Relaxed structures from a DFT study of an O vacancy near the interface of amorphous Al2O3 on amorphous In3GaZn2O8

They can include metastable forms and reference structures, such as a clean host or a free molecule. Learned potentials proposed many of the starting structures, and made any amorphous part.

A periodic cell (Al52Ga10In30O157Zn20, charge +2), relaxed in r2SCAN:
269
Lattice="11 0 0 0 11 0 0 0 26.1985" pbc="T T T"
O 7.578 9.489 0.229
O 0.366 10.091 0.184
In 8.31 3.502 0.444
Zn 3.613 0.319 0.721
In 2.623 3.703 0.671
O 5.648 7.166 0.725
Zn 6.89 0.208 0.769
Ga 5.786 5.241 1.032
In 9.462 9.269 1.005
O 6.04 3.159 1.131
In 3.538 7.466 1.108
O 1.39 7.792 1.147
In 10.918 6.268 1.235
O 9.222 5.074 1.412
O 3.903 5.217 1.455
Zn 0.053 2.293 1.574
O 3.336 9.663 1.692
O 9.201 2.192 1.792
O 3.456 1.945 1.876
Zn 1.405 9.724 1.967
O 9.575 7.637 2.274
O 1.377 3.449 2.428
O 5.917 10.984 2.477
O 0.903 0.709 2.553
In 5.463 2.027 2.731
O 8.938 10.462 2.687
O 6.51 5.456 2.792
Zn 8.503 5.542 3.135
O 4.104 7.371 3.186
Ga 2.305 1.73 3.389
Zn 4.198 4.942 3.404
O 0.655 6.459 3.504
In 4.192 9.605 3.591
Ga 10.469 10.979 3.551
Zn 9.002 2.519 3.662
O 0.434 9.375 3.739
O 7.244 1.866 4.012
Ga 10.296 7.748 3.959
In 6.185 7.066 4.087
O 4.85 3.346 4.175
In 0.775 4.463 4.196
In 7.284 10.672 4.202
O 3.368 0.401 4.301
O 9.596 4.258 4.334
Zn 2.449 7.064 4.285
O 8.321 7.001 4.569
O 5.917 9.05 4.615
O 2.813 5.224 4.734
O 10.104 1.235 4.806
O 1.721 2.617 4.943
O 3 8.607 5.363
Zn 1.197 9.258 5.641
In 6.105 2.557 5.668
O 8.639 9.912 5.651
O 10.627 7.955 5.79
O 6.196 0.472 6.006
O 5.51 6.485 6.012
Zn 4.085 0.457 6.084
Zn 0.948 1.697 6.444
In 2.796 4.008 6.426
In 9.489 4.278 6.441
O 0.621 4.855 6.381
In 8.526 7.96 6.487
O 4.211 2.342 6.607
In 9.518 0.455 6.695
O 7.44 3.672 6.8
In 4.622 8.2 6.855
O 0.607 10.701 6.907
Zn 0.29 6.601 7.079
O 10.204 2.451 7.26
Zn 6.002 5.169 7.296
O 9.268 6.15 7.491
O 4.306 10.19 7.548
O 6.892 8.55 7.692
O 1.902 2.639 7.881
O 1.418 7.879 7.906
O 4.116 4.649 8.009
In 6.426 10.749 7.982
O 8.326 0.642 8.369
Ga 0.689 9.541 8.392
In 3.892 2.456 8.701
O 5.902 1.712 8.886
In 7.67 2.808 8.881
O 4.425 7.791 8.972
O 9.944 9.287 8.973
O 6.705 4.902 9.077
In 0.251 3.002 9.186
Zn 8.574 5.6 9.281
O 9.35 3.846 9.642
Zn 2.067 7.471 9.702
In 6.499 7.998 9.743
In 3.937 9.874 9.746
O 10.964 1.068 9.929
O 1.788 9.614 9.87
O 3.446 0.876 9.962
In 4.637 5.295 9.975
O 6.095 10.037 10.029
In 9.19 0.094 10.271
O 1.695 3.881 10.401
O 8.387 7.196 10.38
Ga 10.001 8.117 10.447
Zn 1.647 0.465 10.616
O 0.332 6.918 10.624
O 4.464 3.295 10.659
Zn 5.742 1.61 10.873
O 7.882 1.688 10.885
O 3.047 6.428 10.975
O 5.875 6.503 11.158
Ga 2.877 3.005 11.613
O 9.725 9.55 11.632
In 1.248 5.432 11.866
O 3.728 9.51 11.96
In 8.959 2.955 12.117
O 2.029 1.483 12.215
Zn 7.695 6.519 12.2
In 4.412 7.451 12.32
O 10.701 3.965 12.423
O 7.813 4.651 12.643
O 5.304 1.196 12.668
O 6.192 8.514 12.764
Zn 5.492 10.305 12.807
O 2.857 4.333 12.852
O 9.983 1.331 13.243
Ga 9.879 8.994 13.385
Ga 0.799 1.481 13.553
O 8.67 7.582 13.552
In 2.444 9.464 13.622
O 0.596 8.427 13.754
O 0.743 5.731 13.976
O 3.334 7.526 14.019
Al 10.868 4.251 14.147
Ga 5.882 2.028 14.177
O 7.723 2.446 14.295
O 5.624 3.869 14.292
Al 7.431 4.28 14.324
Zn 3.814 4.526 14.416
O 1.368 0.02 14.511
In 7.1 8.537 14.637
O 0.893 2.924 14.688
O 6.345 10.509 14.672
O 9.394 9.964 14.889
Al 0.705 7.131 14.964
O 9.368 4.512 15.053
In 9.123 1.097 15.209
O 7.221 5.752 15.389
O 3.05 9.422 15.7
O 5.255 1.611 15.919
O 4.025 5.814 15.938
O 10.177 7.298 15.892
Al 3.606 7.672 15.87
Al 8.929 6.02 15.962
O 5.584 7.732 15.98
O 2.994 3.565 16.249
O 1.887 6.905 16.216
Al 1.818 10.579 16.232
Al 6.13 0.099 16.301
Al 5.73 5.914 16.449
Al 9.748 8.998 16.376
Al 1.202 2.683 16.451
O 10.366 2.111 16.653
Al 2.347 5.225 16.707
O 8.053 8.504 16.658
O 7.812 0.454 16.785
O 2.036 1.195 16.859
Al 4.538 2.919 16.932
O 0.297 9.772 16.921
O 0.631 4.348 17.012
O 5.721 4.231 17.246
Al 9.768 3.637 17.382
O 5.485 9.897 17.416
O 8.875 5.221 17.544
Al 6.513 8.324 17.523
O 8.03 2.941 17.814
O 3.824 7.805 17.871
O 6.598 6.463 18.003
Al 7.258 4.511 18.13
O 2.589 10.325 18.211
Al 7.912 1.288 18.339
O 4.201 2.084 18.43
Al 4.069 9.457 18.356
O 2.529 5.339 18.457
Al 2.543 1.195 18.691
Al 0.838 9.673 18.655
O 1.425 2.622 18.823
Al 2.689 7.003 18.956
Al 1.096 4.411 19.105
O 6.467 0.674 19.168
O 10.191 3.543 19.18
O 1.32 8.059 19.167
O 10.133 9.136 19.229
O 6.819 8.611 19.271
O 9.322 0.94 19.357
Al 10.881 1.906 19.547
O 0.034 5.802 19.462
O 0.773 0.249 19.56
Al 7.218 6.881 19.713
Al 5.07 1.629 19.948
O 7.501 4.805 19.887
Al 10.661 7.494 19.912
Al 9.431 5.086 19.984
O 8.924 6.867 20.08
O 4.53 9.437 20.147
Al 9.48 10.401 20.238
Al 6.38 10.083 20.286
O 3.356 0.958 20.391
O 3.424 6.836 20.547
O 5.908 2.927 20.948
O 1.825 4.366 20.925
O 5.935 6.471 20.896
O 7.976 10.27 21.069
O 0.435 1.947 21.287
Al 6.147 4.721 21.323
Al 4.818 7.842 21.281
Al 0.956 0.23 21.44
O 5.582 0.46 21.398
Al 3.803 10.57 21.465
Al 2.947 5.549 21.649
O 0.171 7.481 21.622
O 2.103 9.879 21.556
O 9.852 4.647 21.658
O 10.421 10.425 21.713
O 6.145 8.863 21.99
Al 1.369 3.136 22.107
O 4.369 4.641 22.229
Al 6.497 1.8 22.264
Al 1.722 8.189 22.382
Al 0.128 5.792 22.52
O 3.631 8.267 22.598
Al 7.572 9.587 22.636
O 8.17 2.303 22.749
O 7.196 4.88 22.838
O 1.892 6.339 22.823
O 2.779 2.442 23.002
Al 8.837 4.111 23.024
O 3.994 10.928 23.287
O 1.008 0.454 23.422
O 0.67 4.079 23.384
Al 10.464 10.006 23.398
Al 4.143 3.448 23.521
O 8.991 8.912 23.453
O 7.067 0.062 23.617
O 5.595 2.429 23.688
O 9.846 5.937 23.761
Al 2.658 0.878 23.852
O 0.769 8.846 23.859
Al 8.418 1.322 24.235
O 5.013 6.416 24.202
Al 4.149 7.887 24.213
Al 6.575 5.76 24.257
Al 5.415 10.766 24.332
Al 9.255 7.41 24.394
O 9.819 0.288 24.56
O 9.337 3.506 24.692
O 5.381 9.077 24.844
O 7.576 7.116 24.865
Al 0.075 3.85 25
Al 0.534 0.61 25.303
O 4.025 3.405 25.312
O 2.836 8.037 25.352
O 2.353 0.617 25.525
Al 5.711 2.582 25.579
O 6.638 4.607 25.602
Al 1.069 8.454 25.606
O 7.483 1.766 25.678
O 5.21 0.747 25.811
O 0.448 2.306 25.842
O 10.299 7.757 25.786
Al 6.558 8.196 25.844
O 0.94 4.895 26.152

A periodic cell (Al52Ga10In30O157Zn20), relaxed in r2SCAN:
269
Lattice="11 0 0 0 11 0 0 0 26.1985" pbc="T T T"
O 0.371 10.152 0.176
O 7.564 9.528 0.278
In 8.279 3.588 0.429
In 2.589 3.839 0.579
O 5.602 7.211 0.634
Zn 6.892 0.284 0.786
Zn 3.611 0.471 0.756
Ga 5.769 5.323 1.035
O 9.203 5.306 1.045
O 6.016 3.249 1.148
In 3.521 7.542 1.099
O 1.36 7.829 1.123
In 9.424 9.2 1.115
In 0.109 6.116 1.237
O 3.889 5.285 1.442
Zn 0.041 2.508 1.571
O 3.323 9.762 1.666
O 9.183 2.338 1.803
O 3.356 2.136 1.934
Zn 1.399 9.821 1.918
O 1.044 4.104 2.091
O 5.863 0.177 2.447
O 0.876 0.912 2.517
O 9.383 7.632 2.554
O 8.971 10.591 2.655
In 5.431 2.202 2.81
O 6.543 5.599 2.772
Zn 8.507 5.797 2.824
O 4.1 7.402 3.167
Zn 4.19 5.129 3.417
O 0.742 6.656 3.445
Ga 10.458 0.186 3.544
Ga 2.357 1.621 3.458
In 4.356 9.633 3.495
Zn 8.93 2.68 3.682
O 0.435 9.556 3.688
O 9.516 4.492 4.001
Ga 10.452 7.895 4.012
O 7.222 1.925 4.059
In 0.751 4.647 4.091
O 6.174 9.032 4.219
In 7.372 10.725 4.219
O 3.384 0.342 4.302
O 4.831 3.527 4.324
Zn 2.479 7.207 4.278
In 6.237 7.009 4.394
O 1.741 2.798 4.723
O 2.752 5.356 4.763
O 10.142 1.431 4.851
O 8.204 6.771 5.171
O 3.031 8.734 5.337
Zn 1.271 9.487 5.534
O 8.814 9.977 5.645
In 6.109 2.466 5.776
O 10.799 7.964 5.824
O 6.158 0.349 5.974
In 9.046 4.966 6.034
Zn 4.041 0.265 6.128
O 0.225 4.792 6.149
Zn 0.445 2.663 6.221
In 3.098 3.918 6.196
O 5.236 6.567 6.19
O 4.185 2.162 6.599
O 7.378 3.821 6.702
In 9.754 0.447 6.798
In 8.766 8.163 6.812
O 0.72 10.598 6.997
Zn 0.423 6.486 7.086
In 4.017 8.008 7.143
Zn 5.988 5.224 7.347
O 9.915 2.503 7.443
O 4.267 10.093 7.648
O 1.816 2.897 7.667
O 9.461 6.269 7.702
O 1.785 7.654 7.872
O 7.073 8.611 7.947
O 4.175 4.569 8.031
In 6.424 10.68 7.991
Ga 0.853 9.31 8.306
O 8.379 0.45 8.386
In 3.844 2.472 8.668
In 7.897 2.738 8.685
O 5.985 1.743 8.753
O 10.1 8.968 8.81
O 6.79 4.867 9.087
In 0.269 2.975 9.159
O 4.411 7.823 9.247
Zn 8.63 5.548 9.333
Zn 2.235 7.378 9.844
In 3.938 9.969 9.838
O 3.254 0.953 9.928
O 9.391 3.805 9.857
In 6.552 8.059 9.915
O 1.81 9.495 9.873
O 10.871 1.07 9.983
In 4.812 5.169 10.059
O 6.07 10.141 10.159
In 9.142 0.01 10.308
O 1.773 3.647 10.427
Ga 10.127 7.969 10.399
O 8.47 7.141 10.478
Zn 1.494 0.34 10.601
O 4.56 3.178 10.664
O 0.488 6.802 10.67
Zn 5.932 1.664 10.808
O 7.919 1.646 10.886
O 3.171 6.224 11.093
O 5.981 6.438 11.262
Ga 2.973 2.699 11.58
O 9.853 9.454 11.566
In 1.383 5.228 11.891
In 9.087 2.979 11.96
O 3.723 9.484 11.984
Zn 7.8 6.399 12.226
O 2.027 1.235 12.253
In 4.466 7.433 12.326
O 10.772 3.957 12.524
O 5.299 1.218 12.616
O 7.923 4.56 12.738
O 6.234 8.573 12.698
Zn 5.522 10.34 12.682
O 2.861 4 12.877
O 9.98 1.336 13.253
Ga 9.911 8.918 13.342
Ga 0.801 1.415 13.578
O 8.676 7.536 13.578
In 2.44 9.449 13.62
O 0.614 8.343 13.751
O 3.363 7.52 14.013
O 0.909 5.616 14.088
Ga 5.881 1.94 14.182
O 5.614 3.799 14.281
Al 10.944 4.186 14.25
O 7.694 2.382 14.448
Al 7.393 4.167 14.355
Zn 3.795 4.408 14.404
In 7.117 8.575 14.588
O 1.297 10.93 14.55
O 6.35 10.536 14.65
O 0.913 2.815 14.761
O 9.392 9.907 14.844
Al 0.748 7.071 14.977
In 9.157 1.061 15.217
O 9.499 4.42 15.278
O 7.259 5.636 15.422
O 3.076 9.402 15.702
Al 3.631 7.65 15.845
O 5.24 1.57 15.943
O 4.033 5.773 15.887
O 10.209 7.246 15.895
O 5.616 7.69 15.928
Al 8.939 5.997 16.017
O 1.921 6.916 16.249
Al 1.82 10.526 16.237
Al 6.148 0.079 16.3
O 3.005 3.529 16.276
Al 9.762 8.952 16.333
Al 5.732 5.869 16.421
Al 1.232 2.63 16.534
O 8.073 8.437 16.63
O 10.39 2.046 16.725
Al 2.37 5.207 16.679
O 7.836 0.394 16.797
O 2.08 1.13 16.861
O 0.29 9.73 16.924
Al 4.533 2.874 16.953
O 0.661 4.341 17.009
Al 9.762 3.647 17.269
O 5.697 4.202 17.258
O 5.498 9.858 17.387
Al 6.522 8.287 17.489
O 8.874 5.233 17.627
O 8.023 2.925 17.762
O 3.862 7.773 17.854
O 6.578 6.442 17.98
Al 7.242 4.479 18.123
O 2.594 10.27 18.227
Al 7.911 1.277 18.323
Al 4.088 9.425 18.34
O 2.549 5.327 18.432
O 4.189 2.044 18.452
Al 2.535 1.143 18.698
O 1.428 2.603 18.739
Al 0.833 9.652 18.657
Al 2.693 6.992 18.922
Al 1.088 4.408 19.039
O 10.197 3.543 19.12
O 6.462 0.662 19.157
O 1.317 8.037 19.153
O 6.815 8.597 19.243
O 10.139 9.144 19.256
O 9.309 0.937 19.357
O 0.044 5.805 19.437
O 0.778 0.253 19.519
Al 10.867 1.901 19.469
Al 7.197 6.866 19.689
O 7.466 4.778 19.875
Al 9.419 5.089 19.877
Al 10.647 7.488 19.892
Al 5.054 1.598 19.964
O 8.909 6.862 20.007
O 4.525 9.418 20.133
Al 9.463 10.407 20.249
Al 6.37 10.056 20.277
O 3.316 0.933 20.414
O 3.422 6.843 20.523
O 1.85 4.348 20.849
O 5.921 6.461 20.872
O 5.884 2.89 20.961
O 7.958 10.271 21.067
O 0.435 1.956 21.22
Al 6.118 4.701 21.299
Al 4.813 7.831 21.28
Al 0.95 0.247 21.413
O 5.547 0.422 21.379
O 2.057 9.869 21.533
Al 3.775 10.527 21.48
O 9.788 4.72 21.595
Al 2.927 5.549 21.6
O 0.119 7.5 21.609
O 10.405 10.469 21.718
Al 1.374 3.141 22.034
O 6.152 8.849 21.974
O 4.352 4.65 22.189
Al 6.488 1.732 22.283
Al 1.678 8.201 22.37
Al 0.082 5.816 22.485
O 3.612 8.327 22.57
O 8.156 2.322 22.655
Al 7.543 9.632 22.656
O 7.164 4.9 22.812
O 1.866 6.351 22.758
Al 8.778 4.096 22.906
O 2.76 2.479 22.983
O 0.604 4.084 23.254
O 3.96 10.96 23.298
O 1.006 0.475 23.42
Al 10.445 10.072 23.415
Al 4.141 3.467 23.488
O 8.97 8.969 23.484
O 7.015 0.144 23.563
O 5.583 2.447 23.672
O 9.872 5.967 23.795
Al 2.637 0.931 23.859
O 0.72 8.855 23.851
O 5.004 6.49 24.097
Al 8.523 1.563 24.25
Al 6.553 5.81 24.224
Al 4.142 7.961 24.195
Al 5.398 10.852 24.34
Al 9.258 7.447 24.427
O 9.817 0.389 24.549
O 9.298 3.433 24.562
O 7.558 7.161 24.839
O 5.389 9.148 24.817
Al 0.034 3.935 24.884
Al 0.512 0.698 25.332
O 4.024 3.47 25.275
O 2.821 8.112 25.329
O 2.335 0.762 25.547
Al 5.707 2.665 25.572
O 6.589 4.641 25.56
Al 1.031 8.5 25.606
O 7.471 1.85 25.664
O 5.191 0.832 25.813
O 0.388 2.42 25.815
O 1.033 5.043 25.833
O 10.253 7.827 25.848
Al 6.556 8.26 25.824

A periodic cell (Al52Ga10In30O157Zn20), relaxed in r2SCAN:
269
Lattice="11 0 0 0 11 0 0 0 26.1985" pbc="T T T"
O 0.348 10.182 0.2
O 7.534 9.56 0.275
In 8.254 3.558 0.43
In 2.564 3.846 0.59
O 5.588 7.223 0.636
Zn 3.587 0.497 0.793
Zn 6.862 0.299 0.865
O 9.255 5.263 0.918
Ga 5.734 5.322 1.058
In 3.511 7.564 1.07
O 1.363 7.862 1.128
In 9.409 9.25 1.08
O 6 3.249 1.21
In 0.101 6.172 1.266
O 3.856 5.321 1.397
Zn 0.023 2.543 1.597
O 3.297 9.792 1.709
O 9.165 2.345 1.836
O 3.334 2.151 1.929
Zn 1.363 9.806 1.957
O 1.045 4.12 2.123
O 9.392 7.621 2.401
O 5.863 0.273 2.527
O 0.857 0.918 2.542
Zn 8.52 5.787 2.646
O 8.896 10.628 2.624
O 6.59 5.667 2.736
In 5.394 2.296 2.966
O 3.942 7.384 3.138
Ga 2.358 1.631 3.449
Zn 4.022 5.322 3.417
Ga 10.389 0.207 3.518
O 0.588 6.668 3.47
In 4.311 9.596 3.538
Zn 8.867 2.735 3.695
O 0.294 9.543 3.663
O 9.505 4.548 3.912
In 0.72 4.653 4.117
Ga 10.197 7.849 4.07
O 6.181 8.981 4.098
O 7.174 2.005 4.187
O 4.584 3.701 4.234
Zn 2.306 7.27 4.249
In 7.321 10.737 4.218
O 3.475 0.423 4.301
In 6.396 6.96 4.432
O 1.75 2.801 4.726
O 10.099 1.465 4.82
O 2.592 5.46 4.895
O 8.503 7.071 4.973
O 2.945 8.819 5.245
Zn 1.169 9.514 5.466
O 8.886 9.974 5.557
O 7.008 4.657 5.824
O 10.869 7.976 5.845
In 9.001 5.133 5.914
O 6.284 0.295 6.037
In 3.282 3.865 6.043
O 5.081 6.768 6.022
Zn 4.236 0.369 6.092
In 6.573 2.533 6.154
Zn 0.537 2.676 6.248
O 0.103 4.739 6.161
O 4.488 2.24 6.577
In 9.78 0.427 6.732
In 8.903 8.25 6.875
Zn 0.45 6.44 7.04
O 0.721 10.582 6.994
In 3.896 8.095 7.063
Zn 5.853 5.425 7.182
O 10.104 2.349 7.504
O 1.962 2.869 7.633
O 4.248 10.128 7.614
O 9.457 6.293 7.662
O 1.776 7.641 7.837
O 7.094 8.547 7.789
O 4.217 4.574 7.984
In 6.453 10.56 8.033
Ga 0.876 9.29 8.287
O 8.472 0.259 8.41
In 3.925 2.446 8.627
In 8.032 2.446 8.635
O 10.136 8.917 8.82
O 5.94 1.509 8.915
O 6.636 5.667 8.909
O 4.317 7.762 9.143
In 0.363 2.917 9.158
Zn 8.591 5.458 9.234
In 6.539 7.752 9.674
O 9.366 3.754 9.795
Zn 2.267 7.394 9.827
O 1.852 9.497 9.835
In 3.996 9.959 9.83
O 3.28 0.964 9.95
In 4.734 5.242 9.996
O 10.904 1.073 10.098
O 6.108 9.834 10.109
In 9.218 10.929 10.349
O 1.806 3.661 10.413
Ga 10.125 7.879 10.394
O 8.502 7.036 10.47
Zn 1.55 0.31 10.629
O 4.6 3.232 10.614
O 0.531 6.775 10.642
O 7.976 1.579 10.858
Zn 5.953 1.699 10.861
O 3.167 6.247 11.111
O 5.943 6.384 11.339
Ga 3.016 2.692 11.544
O 9.879 9.371 11.57
In 9.12 2.951 11.928
In 1.41 5.225 11.896
O 3.725 9.472 11.978
Zn 7.773 6.381 12.226
O 2.07 1.24 12.268
In 4.486 7.422 12.367
O 10.796 3.938 12.501
O 5.341 1.185 12.616
O 7.931 4.513 12.716
Zn 5.536 10.305 12.682
O 6.209 8.553 12.816
O 2.891 3.984 12.856
O 10.001 1.317 13.256
Ga 9.913 8.861 13.355
Ga 0.825 1.406 13.576
O 8.669 7.497 13.591
In 2.452 9.436 13.632
O 0.624 8.326 13.761
O 3.345 7.51 14.03
O 0.914 5.601 14.076
Ga 5.914 1.861 14.221
Al 10.95 4.168 14.231
O 5.618 3.729 14.28
Al 7.386 4.129 14.334
Zn 3.809 4.359 14.407
O 7.714 2.352 14.463
In 7.14 8.591 14.635
O 1.311 10.92 14.558
O 6.379 10.585 14.678
O 0.926 2.807 14.759
O 9.39 9.876 14.845
Al 0.759 7.049 14.982
In 9.173 1.039 15.227
O 9.515 4.403 15.259
O 7.256 5.6 15.409
O 3.082 9.389 15.719
O 4.041 5.753 15.885
O 10.211 7.228 15.892
Al 3.635 7.633 15.859
O 5.247 1.552 15.986
Al 8.944 5.964 15.991
O 5.622 7.674 15.951
Al 6.167 0.073 16.347
O 3.01 3.511 16.284
O 1.925 6.893 16.261
Al 9.771 8.931 16.345
Al 1.826 10.513 16.253
Al 5.74 5.851 16.423
Al 1.233 2.619 16.535
O 10.398 2.037 16.728
Al 2.38 5.189 16.691
O 8.077 8.438 16.653
O 7.86 0.376 16.828
O 2.074 1.12 16.878
O 0.292 9.715 16.937
Al 4.537 2.863 16.975
O 0.667 4.325 17.023
Al 9.769 3.634 17.283
O 5.702 4.19 17.272
O 5.503 9.839 17.406
Al 6.523 8.266 17.511
O 8.876 5.218 17.61
O 8.029 2.912 17.779
O 3.859 7.757 17.867
O 6.588 6.423 17.99
Al 7.251 4.469 18.131
O 2.592 10.257 18.239
Al 7.917 1.268 18.348
O 2.553 5.312 18.446
Al 4.086 9.41 18.352
O 4.181 2.038 18.474
Al 2.529 1.131 18.719
Al 0.833 9.642 18.676
O 1.428 2.594 18.765
Al 2.693 6.977 18.939
O 10.194 3.534 19.138
Al 1.093 4.396 19.058
O 6.459 0.651 19.171
O 1.317 8.024 19.17
O 6.816 8.576 19.262
O 10.142 9.134 19.279
O 9.312 0.93 19.383
O 0.78 0.246 19.536
Al 10.869 1.895 19.492
O 0.046 5.79 19.459
Al 7.201 6.844 19.704
O 7.473 4.763 19.888
Al 9.424 5.074 19.91
Al 10.649 7.475 19.912
Al 5.046 1.58 19.981
O 8.912 6.846 20.023
O 4.523 9.403 20.144
Al 6.367 10.038 20.293
Al 9.46 10.397 20.269
O 3.315 0.913 20.432
O 3.425 6.827 20.538
O 1.844 4.343 20.876
O 5.921 6.442 20.883
O 5.872 2.876 20.98
O 7.954 10.263 21.084
O 0.43 1.955 21.242
Al 6.108 4.686 21.318
Al 4.816 7.817 21.287
Al 0.946 0.246 21.433
O 5.54 0.402 21.397
Al 3.769 10.503 21.506
O 9.778 4.713 21.633
Al 2.928 5.541 21.624
O 0.115 7.485 21.631
O 2.045 9.864 21.55
O 10.401 10.469 21.737
O 6.156 8.833 21.983
Al 1.367 3.138 22.066
O 4.35 4.637 22.214
Al 6.464 1.714 22.3
Al 1.671 8.201 22.386
Al 0.092 5.805 22.518
O 3.616 8.342 22.568
O 8.137 2.29 22.655
Al 7.538 9.623 22.674
O 7.155 4.881 22.833
O 1.877 6.357 22.779
Al 8.748 4.04 22.902
O 2.757 2.468 22.998
O 0.613 4.088 23.288
O 3.952 10.957 23.326
O 0.99 0.482 23.44
Al 10.44 10.08 23.436
Al 4.136 3.451 23.512
O 8.968 8.964 23.499
O 7.011 0.138 23.586
O 5.572 2.424 23.701
Al 2.625 0.926 23.884
O 9.927 5.962 23.862
O 0.721 8.869 23.859
O 5.006 6.499 24.096
Al 6.546 5.801 24.247
Al 4.145 7.972 24.192
Al 8.485 1.536 24.263
Al 9.264 7.441 24.445
Al 5.391 10.859 24.373
O 9.801 0.391 24.571
O 9.269 3.421 24.556
O 5.389 9.149 24.819
Al 10.985 4.01 24.911
O 7.561 7.153 24.858
O 4.009 3.457 25.297
O 2.817 8.146 25.321
Al 0.49 0.738 25.355
O 2.311 0.784 25.571
Al 5.678 2.656 25.624
O 6.558 4.633 25.587
Al 1.024 8.527 25.613
O 7.445 1.839 25.686
O 0.356 2.464 25.839
O 10.258 7.863 25.845
Al 6.553 8.264 25.832
O 5.172 0.824 25.853
O 1.033 5.078 25.866
